Relaxed surfaces of Pr4OsAg (F-43m)

Miller indices refer to the conventional cell with roughly a = 14.1 Å. A slab's termination, or an adsorbate's site, needn't be the most stable one. Unless it was free, the lattice is the bulk crystal's, which may come from another functional.

A (111) slab (4 Ag, 4 Os and 16 Pr atoms), relaxed in RPBE with the first 7 atoms held:
24
Lattice="10.0857 0 0 -5.0429 8.7345 0 0 0 22.042" pbc="T T F"
Pr 0 0 10.952
Pr 3.118 1.8 11.119
Pr 6.968 1.8 11.119
Pr 5.043 5.134 11.119
Pr 0 3.597 12.206
Pr -1.928 6.936 12.206
Pr 1.928 6.936 12.206
Pr 1.875 1.082 7.814
Pr 8.211 1.082 7.814
Pr 5.043 6.57 7.814
Ag 5.043 2.911 8.714
Pr -1.945 4.7 9.053
Pr 1.945 4.7 9.053
Pr 0 8.069 9.053
Os 0 2.569 9.464
Os -2.818 7.45 9.464
Os 2.818 7.45 9.464
Ag 1.656 0.956 13.826
Ag 8.429 0.956 13.826
Ag 5.043 6.822 13.826
Os 0 5.823 14.046
Pr -2.492 4.384 14.614
Pr 2.492 4.384 14.614
Pr 0 8.7 14.614

A (111) slab (4 Ag, 4 Os and 16 Pr atoms), relaxed in RPBE with the first 11 atoms held:
24
Lattice="10.0857 0 0 -5.0429 8.7345 0 0 0 22.042" pbc="T T F"
Pr 1.875 1.082 6.564
Pr 8.211 1.082 6.564
Pr 5.043 6.57 6.564
Ag 5.043 2.911 7.464
Pr -1.945 4.7 7.803
Pr 1.945 4.7 7.803
Pr 0 8.069 7.803
Os 0 2.569 8.214
Os -2.818 7.45 8.214
Os 2.818 7.45 8.214
Pr 0 0 9.702
Pr 3.17 1.83 10.037
Pr 6.916 1.83 10.037
Pr 5.043 5.074 10.037
Pr 0 3.574 10.908
Pr -1.948 6.948 10.908
Pr 1.948 6.948 10.908
Ag 1.599 0.923 12.614
Ag 8.487 0.923 12.614
Ag 5.043 6.888 12.614
Os 0 5.823 12.757
Pr -2.45 4.408 13.371
Pr 2.45 4.408 13.371
Pr 0 8.652 13.371

A (111) slab (4 Ag, 4 Os and 16 Pr atoms), relaxed in RPBE with the first 13 atoms held:
24
Lattice="10.0857 0 0 -5.0429 8.7345 0 0 0 22.042" pbc="T T F"
Pr -2.492 4.384 6.178
Pr 2.492 4.384 6.178
Pr 0 8.7 6.178
Os 0 5.823 6.746
Ag 1.656 0.956 6.966
Ag 8.429 0.956 6.966
Ag 5.043 6.822 6.966
Pr 0 3.597 8.586
Pr -1.928 6.936 8.586
Pr 1.928 6.936 8.586
Pr 3.118 1.8 9.673
Pr 6.968 1.8 9.673
Pr 5.043 5.134 9.673
Pr 0 0 9.978
Os 0 2.581 11.382
Os -2.808 7.444 11.382
Os 2.808 7.444 11.382
Pr -1.952 4.696 11.741
Pr 1.952 4.696 11.741
Pr 0 8.077 11.741
Ag 5.043 2.911 12.078
Pr 1.891 1.092 13.019
Pr 8.195 1.092 13.019
Pr 5.043 6.551 13.019

A (111) slab with H added as an adsorbate (4 Ag, 1 H, 4 Os and 16 Pr atoms), relaxed in RPBE with the first 13 atoms held:
25
Lattice="10.0857 0 0 -5.0429 8.7345 0 0 0 22.042" pbc="T T F"
Pr -2.492 4.384 6.178
Pr 2.492 4.384 6.178
Pr 0 8.7 6.178
Os 0 5.823 6.746
Ag 1.656 0.956 6.966
Ag 8.429 0.956 6.966
Ag 5.043 6.822 6.966
Pr 0 3.597 8.586
Pr -1.928 6.936 8.586
Pr 1.928 6.936 8.586
Pr 3.118 1.8 9.673
Pr 6.968 1.8 9.673
Pr 5.043 5.134 9.673
Pr 0 0 9.961
Os 0 2.574 11.371
Os -2.814 7.447 11.371
Os 2.814 7.447 11.371
Pr -1.942 4.702 11.745
Pr 1.942 4.702 11.745
Pr 0 8.065 11.745
Ag 5.044 2.911 12.103
Pr 1.841 1.063 13.049
Pr 8.244 1.063 13.049
Pr 5.042 6.608 13.05
H -0.001 0 14.269

A (111) slab with H added as an adsorbate (4 Ag, 1 H, 4 Os and 16 Pr atoms), relaxed in RPBE with the first 13 atoms held:
25
Lattice="10.0857 0 0 -5.0429 8.7345 0 0 0 22.042" pbc="T T F"
Pr -2.492 4.384 6.178
Pr 2.492 4.384 6.178
Pr 0 8.7 6.178
Os 0 5.823 6.746
Ag 1.656 0.956 6.966
Ag 8.429 0.956 6.966
Ag 5.043 6.822 6.966
Pr 0 3.597 8.586
Pr -1.928 6.936 8.586
Pr 1.928 6.936 8.586
Pr 3.118 1.8 9.673
Pr 6.968 1.8 9.673
Pr 5.043 5.134 9.673
Pr 0.002 0.003 9.875
Os 0.006 2.555 11.292
Os -2.83 7.468 11.292
Os 2.835 7.468 11.292
Pr -1.833 4.768 11.895
Pr 1.839 4.767 11.896
Pr 0.002 7.948 11.898
Ag 5.044 2.92 12.073
Pr 1.893 1.097 12.968
Pr 8.203 1.097 12.966
H 0.003 5.827 12.959
Pr 5.046 6.562 12.963

A (111) slab with H added as an adsorbate (4 Ag, 1 H, 4 Os and 16 Pr atoms), relaxed in RPBE with the first 11 atoms held:
25
Lattice="10.0857 0 0 -5.0429 8.7345 0 0 0 22.042" pbc="T T F"
Pr 1.875 1.082 6.564
Pr 8.211 1.082 6.564
Pr 5.043 6.57 6.564
Ag 5.043 2.911 7.464
Pr -1.945 4.7 7.803
Pr 1.945 4.7 7.803
Pr 0 8.069 7.803
Os 0 2.569 8.214
Os -2.818 7.45 8.214
Os 2.818 7.45 8.214
Pr 0 0 9.702
Pr 3.187 1.84 10.061
Pr 6.899 1.84 10.061
Pr 5.043 5.054 10.061
Pr 0 3.557 10.908
Pr -1.962 6.956 10.908
Pr 1.962 6.956 10.908
H 5.043 2.911 11.078
Ag 1.594 0.92 12.614
Ag 8.492 0.92 12.614
Ag 5.043 6.894 12.614
Os 0 5.823 12.771
Pr -2.363 4.459 13.463
Pr 2.363 4.459 13.463
Pr 0 8.551 13.463

A (111) slab with H added as an adsorbate (4 Ag, 1 H, 4 Os and 16 Pr atoms), relaxed in RPBE with the first 13 atoms held:
25
Lattice="10.0857 0 0 -5.0429 8.7345 0 0 0 22.042" pbc="T T F"
Pr -2.492 4.384 6.178
Pr 2.492 4.384 6.178
Pr 0 8.7 6.178
Os 0 5.823 6.746
Ag 1.656 0.956 6.966
Ag 8.429 0.956 6.966
Ag 5.043 6.822 6.966
Pr 0 3.597 8.586
Pr -1.928 6.936 8.586
Pr 1.928 6.936 8.586
Pr 3.118 1.8 9.673
Pr 6.968 1.8 9.673
Pr 5.043 5.134 9.673
Pr 0 0.048 10.038
Os -2.817 7.451 11.369
Os 2.817 7.451 11.369
Os 0 2.613 11.725
Pr -1.974 4.672 11.735
Pr 1.974 4.672 11.735
Pr 0 8.062 11.693
Ag 5.043 2.882 12.077
Pr 5.043 6.535 13.014
Pr 1.974 1.044 13.108
Pr 8.112 1.044 13.108
H 0 2.863 13.414

A (111) slab with OH added as an adsorbate (4 Ag, 1 H, 1 O, 4 Os and 16 Pr atoms), relaxed in RPBE with the first 13 atoms held:
26
Lattice="10.0857 0 0 -5.0429 8.7345 0 0 0 22.042" pbc="T T F"
Pr -2.492 4.384 6.178
Pr 2.492 4.384 6.178
Pr 0 8.7 6.178
Os 0 5.823 6.746
Ag 1.656 0.956 6.966
Ag 8.429 0.956 6.966
Ag 5.043 6.822 6.966
Pr 0 3.597 8.586
Pr -1.928 6.936 8.586
Pr 1.928 6.936 8.586
Pr 3.118 1.8 9.673
Pr 6.968 1.8 9.673
Pr 5.043 5.134 9.673
Pr 0 0 9.973
Os -0.002 2.587 11.375
Os -2.802 7.441 11.375
Os 2.802 7.44 11.375
Pr -1.951 4.697 11.754
Pr 1.951 4.696 11.754
Pr 0 8.075 11.754
Ag 5.041 2.912 12.098
Pr 1.854 1.071 13.059
Pr 8.231 1.069 13.06
Pr 5.044 6.593 13.06
O 0 0 14.435
H 0 0 15.409

A (111) slab with OH added as an adsorbate (4 Ag, 1 H, 1 O, 4 Os and 16 Pr atoms), relaxed in RPBE with the first 11 atoms held:
26
Lattice="10.0857 0 0 -5.0429 8.7345 0 0 0 22.042" pbc="T T F"
Pr 1.875 1.082 6.564
Pr 8.211 1.082 6.564
Pr 5.043 6.57 6.564
Ag 5.043 2.911 7.464
Pr -1.945 4.7 7.803
Pr 1.945 4.7 7.803
Pr 0 8.069 7.803
Os 0 2.569 8.214
Os -2.818 7.45 8.214
Os 2.818 7.45 8.214
Pr 0 0 9.702
Pr 3.128 1.806 10.018
Pr 6.958 1.806 10.018
Pr 5.043 5.123 10.018
Pr 0 3.545 10.936
Pr -1.973 6.962 10.936
Pr 1.973 6.962 10.936
O 5.043 2.911 11.069
H 5.043 2.911 12.044
Ag 1.589 0.917 12.634
Ag 8.497 0.917 12.634
Ag 5.043 6.9 12.634
Os 0 5.823 12.809
Pr -2.274 4.51 13.636
Pr 2.274 4.51 13.636
Pr 0 8.449 13.636

A (111) slab with OH added as an adsorbate (4 Ag, 1 H, 1 O, 4 Os and 16 Pr atoms), relaxed in RPBE with the first 13 atoms held:
26
Lattice="10.0857 0 0 -5.0429 8.7345 0 0 0 22.042" pbc="T T F"
Pr -2.492 4.384 6.178
Pr 2.492 4.384 6.178
Pr 0 8.7 6.178
Os 0 5.823 6.746
Ag 1.656 0.956 6.966
Ag 8.429 0.956 6.966
Ag 5.043 6.822 6.966
Pr 0 3.597 8.586
Pr -1.928 6.936 8.586
Pr 1.928 6.936 8.586
Pr 3.118 1.8 9.673
Pr 6.968 1.8 9.673
Pr 5.043 5.134 9.673
Pr 0 0.017 9.967
Os -2.819 7.436 11.336
Os 2.819 7.436 11.336
Os 0 2.574 11.384
Pr -1.938 4.68 11.733
Pr 1.938 4.68 11.733
Ag 5.043 3.066 12.026
Pr 0 8.075 11.973
Pr 1.99 1.055 13.031
Pr 8.095 1.055 13.031
Pr 5.043 6.58 12.998
O 5.043 0.44 14.025
H 5.043 0.099 14.933

A (111) slab (8 Ag, 8 Os and 32 Pr atoms), relaxed in RPBE with the first 20 atoms held:
48
Lattice="10.0857 0 0 -5.0429 8.7345 0 0 0 30.277" pbc="T T F"
Pr 0 3.597 12.206
Pr -1.928 6.936 12.206
Pr 1.928 6.936 12.206
Os 0 5.823 14.049
Ag 1.636 0.944 14.081
Ag 8.45 0.944 14.081
Ag 5.043 6.846 14.081
Pr 5.043 0.689 14.262
Pr 3.118 4.023 14.262
Pr 6.968 4.023 14.262
Pr 0 3.58 16.015
Pr -1.942 6.944 16.015
Pr 1.942 6.944 16.015
Ag 0 0 16.753
Pr 3.115 1.799 17.293
Pr 6.97 1.799 17.293
Pr 5.043 5.137 17.293
Os -2.253 4.522 17.728
Os 2.253 4.522 17.728
Os 0 8.424 17.728
Pr 1.896 1.095 7.832
Pr 8.19 1.095 7.832
Pr 5.043 6.545 7.832
Ag 5.043 2.911 8.758
Pr -1.963 4.69 9.1
Pr 1.963 4.69 9.1
Pr 0 8.09 9.1
Os 0 2.58 9.469
Os -2.808 7.444 9.469
Os 2.808 7.444 9.469
Pr 0 0 10.889
Pr 3.122 1.803 11.163
Pr 6.963 1.803 11.163
Pr 5.043 5.129 11.163
Pr 0 5.823 19.133
Pr 0 2.156 19.537
Pr -3.176 7.656 19.537
Pr 3.176 7.656 19.537
Pr 5.043 0.627 20.426
Pr 3.064 4.054 20.426
Pr 7.022 4.054 20.426
Ag 0 3.983 22.098
Ag -1.594 6.743 22.098
Ag 1.594 6.743 22.098
Os 5.043 2.911 22.241
Pr 2.614 1.509 22.9
Pr 7.472 1.509 22.9
Pr 5.043 5.716 22.9

A (111) slab (8 Ag, 8 Os and 32 Pr atoms), relaxed in RPBE with the first 24 atoms held:
48
Lattice="10.0857 0 0 -5.0429 8.7345 0 0 0 30.277" pbc="T T F"
Pr 1.896 1.095 6.582
Pr 8.19 1.095 6.582
Pr 5.043 6.545 6.582
Ag 5.043 2.911 7.508
Pr -1.963 4.69 7.85
Pr 1.963 4.69 7.85
Pr 0 8.09 7.85
Os 0 2.58 8.219
Os -2.808 7.444 8.219
Os 2.808 7.444 8.219
Pr 0 0 9.639
Pr 3.122 1.803 9.913
Pr 6.963 1.803 9.913
Pr 5.043 5.129 9.913
Pr 0 3.597 10.956
Pr -1.928 6.936 10.956
Pr 1.928 6.936 10.956
Ag 1.636 0.944 12.831
Ag 8.45 0.944 12.831
Os 0 5.823 12.799
Ag 5.043 6.846 12.831
Pr 5.043 0.689 13.012
Pr 3.118 4.023 13.012
Pr 6.968 4.023 13.012
Pr 0 3.546 14.756
Pr -1.972 6.961 14.756
Pr 1.972 6.961 14.756
Ag 0 0 15.589
Pr 3.088 1.783 16.029
Pr 6.997 1.783 16.029
Pr 5.043 5.168 16.029
Os -2.28 4.507 16.38
Os 2.28 4.507 16.38
Os 0 8.456 16.38
Pr 0 5.823 17.797
Pr 0 2.138 18.302
Pr -3.192 7.666 18.302
Pr 3.192 7.666 18.302
Pr 5.043 0.625 19.123
Pr 3.063 4.055 19.123
Pr 7.023 4.055 19.123
Ag 0 4.014 20.806
Ag -1.567 6.728 20.806
Ag 1.567 6.728 20.806
Os 5.043 2.911 20.935
Pr 2.611 1.507 21.599
Pr 7.475 1.507 21.599
Pr 5.043 5.72 21.599

A (111) slab with O added as an adsorbate (8 Ag, 1 O, 8 Os and 32 Pr atoms), relaxed in RPBE with the first 24 atoms held:
49
Lattice="10.0857 0 0 -5.0429 8.7345 0 0 0 30.277" pbc="T T F"
Pr 2.614 1.509 6.127
Pr 7.472 1.509 6.127
Pr 5.043 5.716 6.127
Os 5.043 2.911 6.786
Ag 0 3.983 6.929
Ag -1.594 6.743 6.929
Ag 1.594 6.743 6.929
Pr 5.043 0.627 8.601
Pr 3.064 4.054 8.601
Pr 7.022 4.054 8.601
Pr 0 2.156 9.49
Pr -3.176 7.656 9.49
Pr 3.176 7.656 9.49
Pr 0 5.823 9.894
Os -2.253 4.522 11.299
Os 2.253 4.522 11.299
Os 0 8.424 11.299
Pr 3.115 1.799 11.734
Pr 6.97 1.799 11.734
Pr 5.043 5.137 11.734
Ag 0 0 12.274
Pr 0 3.58 13.012
Pr -1.942 6.944 13.012
Pr 1.942 6.944 13.012
Pr 5.047 0.691 14.777
Pr 3.118 4.018 14.777
Pr 6.964 4.025 14.777
Ag 1.642 0.944 14.928
Ag 8.447 0.95 14.928
Ag 5.04 6.841 14.928
Os 0 5.823 14.982
Pr -0.001 3.601 16.802
Pr -1.924 6.935 16.802
Pr 1.925 6.933 16.802
Pr 3.118 1.802 17.902
Pr 6.966 1.799 17.902
Pr 5.045 5.134 17.902
Pr 0 0 18.111
Os 0.007 2.607 19.519
Os -2.788 7.425 19.519
Os 2.782 7.437 19.519
Pr -1.948 4.697 19.931
Pr 1.949 4.699 19.931
Pr -0.001 8.073 19.931
Ag 5.043 2.911 20.288
Pr 1.784 1.027 21.308
Pr 8.304 1.032 21.308
Pr 5.04 6.676 21.308
O 0 0 22.343

A (111) slab with O added as an adsorbate (8 Ag, 1 O, 8 Os and 32 Pr atoms), relaxed in RPBE with the first 24 atoms held:
49
Lattice="10.0857 0 0 -5.0429 8.7345 0 0 0 30.277" pbc="T T F"
Pr 1.896 1.095 6.582
Pr 8.19 1.095 6.582
Pr 5.043 6.545 6.582
Ag 5.043 2.911 7.508
Pr -1.963 4.69 7.85
Pr 1.963 4.69 7.85
Pr 0 8.09 7.85
Os 0 2.58 8.219
Os -2.808 7.444 8.219
Os 2.808 7.444 8.219
Pr 0 0 9.639
Pr 3.122 1.803 9.913
Pr 6.963 1.803 9.913
Pr 5.043 5.129 9.913
Pr 0 3.597 10.956
Pr -1.928 6.936 10.956
Pr 1.928 6.936 10.956
Ag 1.636 0.944 12.831
Ag 8.45 0.944 12.831
Os 0 5.823 12.799
Ag 5.043 6.846 12.831
Pr 5.043 0.689 13.012
Pr 3.118 4.023 13.012
Pr 6.968 4.023 13.012
Pr 0.001 3.543 14.762
Pr -1.944 6.946 14.785
Pr 1.975 6.962 14.762
Ag 0.001 -0.001 15.612
Pr 3.095 1.765 16.021
Pr 6.972 1.798 15.996
Pr 5.062 5.171 16.021
Os -2.273 4.489 16.422
Os 2.294 4.499 16.359
Os 0.019 8.458 16.422
Pr 0.01 5.817 17.828
Pr -0.014 2.107 18.309
Pr -3.18 7.659 18.317
Pr 3.211 7.693 18.309
Pr 3.101 4.033 19.076
Pr 5.04 0.656 19.17
O 7.897 1.264 19.184
Pr 6.995 4.042 19.17
Ag 0.062 3.994 20.812
Ag -1.521 6.701 20.79
Ag 1.615 6.683 20.812
Os 5.013 2.929 21.006
Pr 7.702 1.376 21.407
Pr 2.583 1.677 21.676
Pr 4.882 5.659 21.676

A (111) slab (8 Ag, 8 Os and 32 Pr atoms), relaxed in RPBE with the first 24 atoms held:
48
Lattice="10.0857 0 0 -5.0429 8.7345 0 0 0 30.277" pbc="T T F"
Pr 2.614 1.509 6.127
Pr 7.472 1.509 6.127
Pr 5.043 5.716 6.127
Os 5.043 2.911 6.786
Ag 0 3.983 6.929
Ag -1.594 6.743 6.929
Ag 1.594 6.743 6.929
Pr 5.043 0.627 8.601
Pr 3.064 4.054 8.601
Pr 7.022 4.054 8.601
Pr 0 2.156 9.49
Pr -3.176 7.656 9.49
Pr 3.176 7.656 9.49
Pr 0 5.823 9.894
Os -2.253 4.522 11.299
Os 2.253 4.522 11.299
Os 0 8.424 11.299
Pr 3.115 1.799 11.734
Pr 6.97 1.799 11.734
Pr 5.043 5.137 11.734
Ag 0 0 12.274
Pr 0 3.58 13.012
Pr -1.942 6.944 13.012
Pr 1.942 6.944 13.012
Pr 5.044 0.682 14.77
Pr 3.112 4.025 14.77
Pr 6.973 4.027 14.77
Ag 1.638 0.945 14.917
Ag 8.448 0.946 14.917
Ag 5.042 6.843 14.917
Os 0 5.823 14.988
Pr -0.001 3.607 16.82
Pr -1.919 6.932 16.82
Pr 1.92 6.93 16.82
Pr 3.124 1.805 17.867
Pr 6.96 1.803 17.867
Pr 5.044 5.126 17.867
Pr 0 0 18.107
Os 0.003 2.575 19.544
Os -2.814 7.444 19.544
Os 2.811 7.45 19.544
Pr -1.962 4.689 19.929
Pr 1.963 4.69 19.929
Pr -0.001 8.089 19.929
Ag 5.043 2.911 20.272
Pr 1.895 1.093 21.189
Pr 8.192 1.094 21.189
Pr 5.042 6.547 21.189

A (111) slab with O2H added as an adsorbate (8 Ag, 1 H, 2 O, 8 Os and 32 Pr atoms), relaxed in RPBE with the first 24 atoms held:
51
Lattice="10.0857 0 0 -5.0429 8.7345 0 0 0 30.277" pbc="T T F"
Pr 1.896 1.095 6.582
Pr 8.19 1.095 6.582
Pr 5.043 6.545 6.582
Ag 5.043 2.911 7.508
Pr -1.963 4.69 7.85
Pr 1.963 4.69 7.85
Pr 0 8.09 7.85
Os 0 2.58 8.219
Os -2.808 7.444 8.219
Os 2.808 7.444 8.219
Pr 0 0 9.639
Pr 3.122 1.803 9.913
Pr 6.963 1.803 9.913
Pr 5.043 5.129 9.913
Pr 0 3.597 10.956
Pr -1.928 6.936 10.956
Pr 1.928 6.936 10.956
Ag 1.636 0.944 12.831
Ag 8.45 0.944 12.831
Os 0 5.823 12.799
Ag 5.043 6.846 12.831
Pr 5.043 0.689 13.012
Pr 3.118 4.023 13.012
Pr 6.968 4.023 13.012
Pr 1.962 6.955 14.737
Pr 0.004 3.565 14.764
Pr -1.937 6.944 14.8
Ag -5.007 8.728 15.508
Pr 3.129 1.772 16.036
Pr 6.97 1.812 16.021
Pr 5.082 5.134 16.028
Os 2.316 4.501 16.364
Os -2.259 4.49 16.51
Os 0.039 8.46 16.463
Pr 0.013 5.83 17.827
Pr 0.012 2.145 18.147
Pr 3.194 7.654 18.071
Pr -3.155 7.643 18.256
Pr 3.129 4.042 19.136
Pr 5.152 0.694 19.282
Pr 7.008 3.959 19.31
Ag 1.533 6.675 20.636
Ag 0.052 4.092 20.658
Ag -1.614 6.792 20.825
Os 4.852 2.932 20.941
Pr 2.283 1.415 21.483
Pr 4.942 6.183 21.551
Pr 8.469 0.946 21.792
O 3.915 7.754 22.637
O 0.408 1.612 22.968
H 0.451 1.065 23.774

A (111) slab with O2H added as an adsorbate (8 Ag, 1 H, 2 O, 8 Os and 32 Pr atoms), relaxed in RPBE with the first 24 atoms held:
51
Lattice="10.0857 0 0 -5.0429 8.7345 0 0 0 30.277" pbc="T T F"
Pr 1.896 1.095 6.582
Pr 8.19 1.095 6.582
Pr 5.043 6.545 6.582
Ag 5.043 2.911 7.508
Pr -1.963 4.69 7.85
Pr 1.963 4.69 7.85
Pr 0 8.09 7.85
Os 0 2.58 8.219
Os -2.808 7.444 8.219
Os 2.808 7.444 8.219
Pr 0 0 9.639
Pr 3.122 1.803 9.913
Pr 6.963 1.803 9.913
Pr 5.043 5.129 9.913
Pr 0 3.597 10.956
Pr -1.928 6.936 10.956
Pr 1.928 6.936 10.956
Ag 1.636 0.944 12.831
Ag 8.45 0.944 12.831
Os 0 5.823 12.799
Ag 5.043 6.846 12.831
Pr 5.043 0.689 13.012
Pr 3.118 4.023 13.012
Pr 6.968 4.023 13.012
Pr 0 3.58 14.774
Pr -1.949 6.951 14.755
Pr 1.949 6.951 14.755
Ag 5.043 8.732 15.489
Pr 3.119 1.803 16.039
Pr 6.967 1.803 16.04
Pr 5.043 5.125 16.009
Os -2.3 4.518 16.483
Os 2.301 4.519 16.483
Os -0.001 8.464 16.454
Pr 0 5.81 17.833
Pr 0 2.177 18.093
Pr -3.13 7.61 18.083
Pr 3.132 7.609 18.084
Pr 5.044 0.646 19.272
Pr 3.125 4.018 19.312
Pr 6.961 4.019 19.312
Ag 0 3.923 20.735
Ag -1.609 6.717 20.754
Ag 1.608 6.717 20.754
Os 5.043 2.853 20.877
Pr 1.887 1.018 21.349
Pr 8.2 1.018 21.349
Pr 5.042 6.337 21.972
O 5.043 8.714 22.11
O 5.038 5.802 24.05
H 5.034 5.28 24.862

A (111) slab with H added as an adsorbate (8 Ag, 1 H, 8 Os and 32 Pr atoms), relaxed in RPBE with the first 24 atoms held:
49
Lattice="10.0857 0 0 -5.0429 8.7345 0 0 0 30.277" pbc="T T F"
Pr 2.614 1.509 6.127
Pr 7.472 1.509 6.127
Pr 5.043 5.716 6.127
Os 5.043 2.911 6.786
Ag 0 3.983 6.929
Ag -1.594 6.743 6.929
Ag 1.594 6.743 6.929
Pr 5.043 0.627 8.601
Pr 3.064 4.054 8.601
Pr 7.022 4.054 8.601
Pr 0 2.156 9.49
Pr -3.176 7.656 9.49
Pr 3.176 7.656 9.49
Pr 0 5.823 9.894
Os -2.253 4.522 11.299
Os 2.253 4.522 11.299
Os 0 8.424 11.299
Pr 3.115 1.799 11.734
Pr 6.97 1.799 11.734
Pr 5.043 5.137 11.734
Ag 0 0 12.274
Pr 0 3.58 13.012
Pr -1.942 6.944 13.012
Pr 1.942 6.944 13.012
Pr 5.045 0.687 14.759
Pr 3.115 4.022 14.759
Pr 6.968 4.026 14.759
Ag 1.643 0.946 14.908
Ag 8.445 0.95 14.908
Ag 5.041 6.839 14.908
Os 0 5.823 14.987
Pr -0.002 3.602 16.805
Pr -1.922 6.935 16.805
Pr 1.924 6.932 16.805
Pr 3.129 1.805 17.858
Pr 6.958 1.807 17.858
Pr 5.042 5.122 17.858
Pr 0 0 18.101
Os -0.004 2.576 19.532
Os -2.81 7.449 19.532
Os 2.813 7.443 19.532
Pr -1.956 4.697 19.912
Pr 1.953 4.692 19.912
Pr 0.003 8.08 19.912
Ag 5.043 2.911 20.275
Pr 1.846 1.065 21.204
Pr 8.24 1.066 21.204
Pr 5.042 6.603 21.204
H 0 0 22.399

A (111) slab with H added as an adsorbate (8 Ag, 1 H, 8 Os and 32 Pr atoms), relaxed in RPBE with the first 24 atoms held:
49
Lattice="10.0857 0 0 -5.0429 8.7345 0 0 0 30.277" pbc="T T F"
Pr 1.896 1.095 6.582
Pr 8.19 1.095 6.582
Pr 5.043 6.545 6.582
Ag 5.043 2.911 7.508
Pr -1.963 4.69 7.85
Pr 1.963 4.69 7.85
Pr 0 8.09 7.85
Os 0 2.58 8.219
Os -2.808 7.444 8.219
Os 2.808 7.444 8.219
Pr 0 0 9.639
Pr 3.122 1.803 9.913
Pr 6.963 1.803 9.913
Pr 5.043 5.129 9.913
Pr 0 3.597 10.956
Pr -1.928 6.936 10.956
Pr 1.928 6.936 10.956
Ag 1.636 0.944 12.831
Ag 8.45 0.944 12.831
Os 0 5.823 12.799
Ag 5.043 6.846 12.831
Pr 5.043 0.689 13.012
Pr 3.118 4.023 13.012
Pr 6.968 4.023 13.012
Pr 0 3.551 14.757
Pr -1.968 6.959 14.757
Pr 1.968 6.959 14.757
Ag 0 0 15.561
Pr 3.091 1.784 16.032
Pr 6.995 1.784 16.032
Pr 5.043 5.166 16.032
Os -2.279 4.507 16.401
Os 2.279 4.507 16.401
Os 0 8.454 16.401
Pr 0 5.823 17.806
Pr 0 2.127 18.31
Pr -3.201 7.671 18.31
Pr 3.201 7.671 18.31
Pr 5.043 0.613 19.142
Pr 3.052 4.061 19.142
Pr 7.033 4.061 19.142
H 0 0 19.296
Ag 0 4.011 20.816
Ag -1.569 6.729 20.816
Ag 1.569 6.729 20.816
Os 5.043 2.911 20.97
Pr 2.697 1.557 21.707
Pr 7.389 1.557 21.707
Pr 5.043 5.621 21.707

A (111) slab with H added as an adsorbate (8 Ag, 1 H, 8 Os and 32 Pr atoms), relaxed in RPBE with the first 24 atoms held:
49
Lattice="10.0857 0 0 -5.0429 8.7345 0 0 0 30.277" pbc="T T F"
Pr 2.614 1.509 6.127
Pr 7.472 1.509 6.127
Pr 5.043 5.716 6.127
Os 5.043 2.911 6.786
Ag 0 3.983 6.929
Ag -1.594 6.743 6.929
Ag 1.594 6.743 6.929
Pr 5.043 0.627 8.601
Pr 3.064 4.054 8.601
Pr 7.022 4.054 8.601
Pr 0 2.156 9.49
Pr -3.176 7.656 9.49
Pr 3.176 7.656 9.49
Pr 0 5.823 9.894
Os -2.253 4.522 11.299
Os 2.253 4.522 11.299
Os 0 8.424 11.299
Pr 3.115 1.799 11.734
Pr 6.97 1.799 11.734
Pr 5.043 5.137 11.734
Ag 0 0 12.274
Pr 0 3.58 13.012
Pr -1.942 6.944 13.012
Pr 1.942 6.944 13.012
Pr 5.043 0.695 14.754
Pr 3.106 4.027 14.774
Pr 6.98 4.027 14.774
Ag 1.617 0.97 14.947
Ag 8.469 0.97 14.947
Ag 5.043 6.874 14.894
Os 0 5.823 14.987
Pr -1.93 6.973 16.807
Pr 1.93 6.973 16.807
Pr 0 3.66 16.852
Pr 5.043 5.222 17.84
Pr 3.141 1.823 17.869
Pr 6.945 1.823 17.869
Pr 0 0.123 18.206
Os -2.821 7.507 19.538
Os 2.821 7.507 19.538
Os 0 2.668 19.917
Pr -1.991 4.713 19.927
Pr 1.991 4.713 19.927
Pr 0 8.104 19.869
Ag 5.043 2.936 20.26
Pr 5.043 6.584 21.184
Pr 1.974 1.09 21.293
Pr 8.112 1.09 21.293
H 0 2.945 21.604

A (111) slab with S added as an adsorbate (8 Ag, 8 Os, 32 Pr and 1 S atoms), relaxed in RPBE with the first 24 atoms held:
49
Lattice="10.0857 0 0 -5.0429 8.7345 0 0 0 30.277" pbc="T T F"
Pr 2.614 1.509 6.127
Pr 7.472 1.509 6.127
Pr 5.043 5.716 6.127
Os 5.043 2.911 6.786
Ag 0 3.983 6.929
Ag -1.594 6.743 6.929
Ag 1.594 6.743 6.929
Pr 5.043 0.627 8.601
Pr 3.064 4.054 8.601
Pr 7.022 4.054 8.601
Pr 0 2.156 9.49
Pr -3.176 7.656 9.49
Pr 3.176 7.656 9.49
Pr 0 5.823 9.894
Os -2.253 4.522 11.299
Os 2.253 4.522 11.299
Os 0 8.424 11.299
Pr 3.115 1.799 11.734
Pr 6.97 1.799 11.734
Pr 5.043 5.137 11.734
Ag 0 0 12.274
Pr 0 3.58 13.012
Pr -1.942 6.944 13.012
Pr 1.942 6.944 13.012
Pr 5.044 0.69 14.77
Pr 3.12 4.021 14.77
Pr 6.966 4.022 14.77
Ag 1.64 0.946 14.919
Ag 8.447 0.946 14.919
Ag 5.042 6.841 14.919
Os 0 5.823 14.986
Pr 0 3.596 16.803
Pr -1.928 6.935 16.803
Pr 1.928 6.935 16.803
Pr 3.125 1.803 17.88
Pr 6.961 1.803 17.879
Pr 5.043 5.125 17.88
Pr -5.042 8.733 18.138
Os 0.001 2.603 19.53
Os -2.787 7.431 19.53
Os 2.788 7.431 19.531
Pr -1.943 4.7 19.922
Pr 1.944 4.699 19.922
Pr 0.001 8.066 19.922
Ag 5.043 2.91 20.281
Pr 1.869 1.077 21.275
Pr 8.219 1.078 21.275
Pr 5.043 6.576 21.275
S -5.042 8.733 23.047
